K3Tl2Br5 (I4/mmm)

This crystal was built from K3In2Br5 (I4/mmm; itself a constructed crystal) by replacing In by Tl.

Method
Structure relaxed by r2SCAN in the program VASP. Also run on that structure: G0W0@r2SCAN (VASP). Relaxed separately: PBEsol (VASP).

Computing times, on virtual CPUs of a shared Intel Xeon server
Method | k-points | One run
r2SCAN (VASP) | 6×6×6 | 4.5 min on 2 CPUs
PBEsol (VASP) | 6×6×6 | 3.8 min on 1 CPU
rSCAN (VASP) | 6×6×6 | 16 min on 2 CPUs
MS0 (VASP) | 6×6×6 | 6 min on 2 CPUs
HSEsol (VASP) | 3×3×3 | 1.8 min on 16 CPUs
HSE06 (VASP) | 4×4×4 | 11 min on 16 CPUs
G0W0@r2SCAN (VASP) | 2×2×2 | 4.9 min on 6 CPUs
evGW@r2SCAN (VASP) | 2×2×2 | 7.2 min on 16 CPUs
One run is the wall time to compute the 10-atom cell from scratch, at fixed geometry with those k-points, plus any analysis of its bands, orbitals and charges, which differs between methods. Semilocal runs correct the energies, forces and stresses of HSE06 (VASP) for a coarse k-mesh, and a single run's time leaves them out.

The G0W0@r2SCAN gap is rough, as its basis and k-mesh aren't fully converged. Spin-orbit coupling is left out of the properties listed below, though the crystal holds Tl. The formation energy's elemental references include the Br2 molecule.

Structure
data_K3Tl2Br5
_symmetry_space_group_name_H-M 'I4/mmm'
_symmetry_Int_Tables_number 139
_cell_length_a 4.696
_cell_length_b 4.696
_cell_length_c 33.187
_cell_angle_alpha 90
_cell_angle_beta 90
_cell_angle_gamma 90
loop_
_atom_site_label
_atom_site_fract_x
_atom_site_fract_y
_atom_site_fract_z
K1 0 0 0
K2 0 0 0.1993
Br1 0 0 0.5
Br2 0 0 0.0997
Br3 0 0 0.299
Tl1 0 0 0.3998

Stability
At 0 K, the machine-learned potential MACE-MPA-0 finds no imaginary vibration in a supercell of 40 atoms.

Properties
Property | r2SCAN | G0W0@r2SCAN | PBEsol
Band gap (eV) | 3.08 | 4.36 | 2.47
Formation energy (eV/atom) | −1.675 | n/a | −1.471
Volume per atom (Å³) | 36.59 | n/a | 35.20
Harmonic-mean electron mass (m_e) | 0.401 | n/a | 0.366
Harmonic-mean hole mass (m_e) | 0.60 | n/a | 0.51

In r2SCAN the gap is direct; the valence edge is mainly Br p and Tl s; the conduction edge is mainly Tl p. evGW@r2SCAN tends to overestimate gaps. The self-consistent evGW@r2SCAN in the program VASP gives a band gap of 4.92 eV.